Relaxed crystal structures

VCl2 (Pnn2), relaxed in r2SCAN+U+rVV10:
{"group": "Pnn2", "cell": {"a": 6.074, "b": 5.97, "c": 10.514}, "sites": [["V", "2a", 0, 0, -0.0102], ["V", "2b", 0, 0.5, 0], ["V", "2a", 0, 0, 0.3289], ["Cl", "4c", 0.3275, 0.2577, 0.9962], ["Cl", "4c", 0.8335, 0.237, 0.1573], ["Cl", "4c", 0.8387, 0.2597, 0.8306]]}

MnV2Cl6 (Pnn2), relaxed in r2SCAN+U+rVV10:
{"group": "Pnn2", "cell": {"a": 6.162, "b": 5.997, "c": 10.679}, "sites": [["V", "2a", 0, 0, 0.99], ["V", "2b", 0, 0.5, 0.0004], ["Mn", "2a", 0, 0, 0.3306], ["Cl", "4c", 0.3225, 0.2565, 0.9958], ["Cl", "4c", 0.8385, 0.2376, 0.1554], ["Cl", "4c", 0.8404, 0.2593, 0.834]]}

TiV2Cl6 (Pnn2), relaxed in r2SCAN+U+rVV10:
{"group": "Pnn2", "cell": {"a": 6.091, "b": 6.017, "c": 10.636}, "sites": [["V", "2a", 0, 0, 0.99], ["Ti", "2b", 0, 0.5, 0.0011], ["V", "2a", 0, 0, 0.3329], ["Cl", "4c", 0.3322, 0.2517, 0.996], ["Cl", "4c", 0.8366, 0.2303, 0.1601], ["Cl", "4c", 0.8359, 0.2557, 0.8316]]}

V2MoCl7 (Cc), relaxed in r2SCAN+U+rVV10:
{"group": "Cc", "cell": {"a": 12.148, "b": 6.162, "c": 12.023, "beta": 101.15}, "sites": [["Mo", "4a", 0.996, 0.7578, 0.0014], ["V", "4a", 0.0807, 0.2361, 0.1484], ["V", "4a", 0.2307, 0.7407, 0.9303], ["Cl", "4a", 0.9025, 0.5849, 0.5444], ["Cl", "4a", 0.9661, 0.0782, 0.6758], ["Cl", "4a", 0.0485, 0.5823, 0.8285], ["Cl", "4a", 0.1116, 0.0703, 0.9652], ["Cl", "4a", 0.1744, 0.5899, 0.1071], ["Cl", "4a", 0.2552, 0.0963, 0.2547], ["Cl", "4a", 0.3241, 0.5951, 0.3907]]}

CrV2Cl6 (Pc), relaxed in r2SCAN+U+rVV10:
{"group": "Pc", "cell": {"a": 6.104, "b": 5.998, "c": 12.111, "beta": 118.78}, "sites": [["Cr", "2a", 0, 0.2433, 0], ["V", "2a", 0.3155, 0.2235, 0.8253], ["V", "2a", 0.3219, 0.276, 0.3357], ["Cl", "2a", 0.3146, 0.0123, 0.4936], ["Cl", "2a", 0.3211, 0.4859, 0.6701], ["Cl", "2a", 0.6358, 0.024, 0.3292], ["Cl", "2a", 0.638, 0.4652, 0.9904], ["Cl", "2a", 0.9898, 0.4635, 0.8309], ["Cl", "2a", 0.993, 0.0361, 0.1695]]}

VCl2 (Pnnm), relaxed in r2SCAN+U+rVV10:
{"group": "Pnnm", "cell": {"a": 5.674, "b": 6.002, "c": 3.671}, "sites": [["V", "2a", 0, 0, 0], ["Cl", "4g", 0.2623, 0.3353, 0]]}

KVCl3 (Pnma), relaxed in r2SCAN+U+rVV10:
{"group": "Pnma", "cell": {"a": 6.989, "b": 9.827, "c": 6.825}, "sites": [["K", "4c", 0.0601, 0.25, 0.9821], ["V", "4b", 0, 0, 0.5], ["Cl", "4c", 0.4965, 0.25, 0.0716], ["Cl", "8d", 0.2966, 0.0351, 0.7013]]}
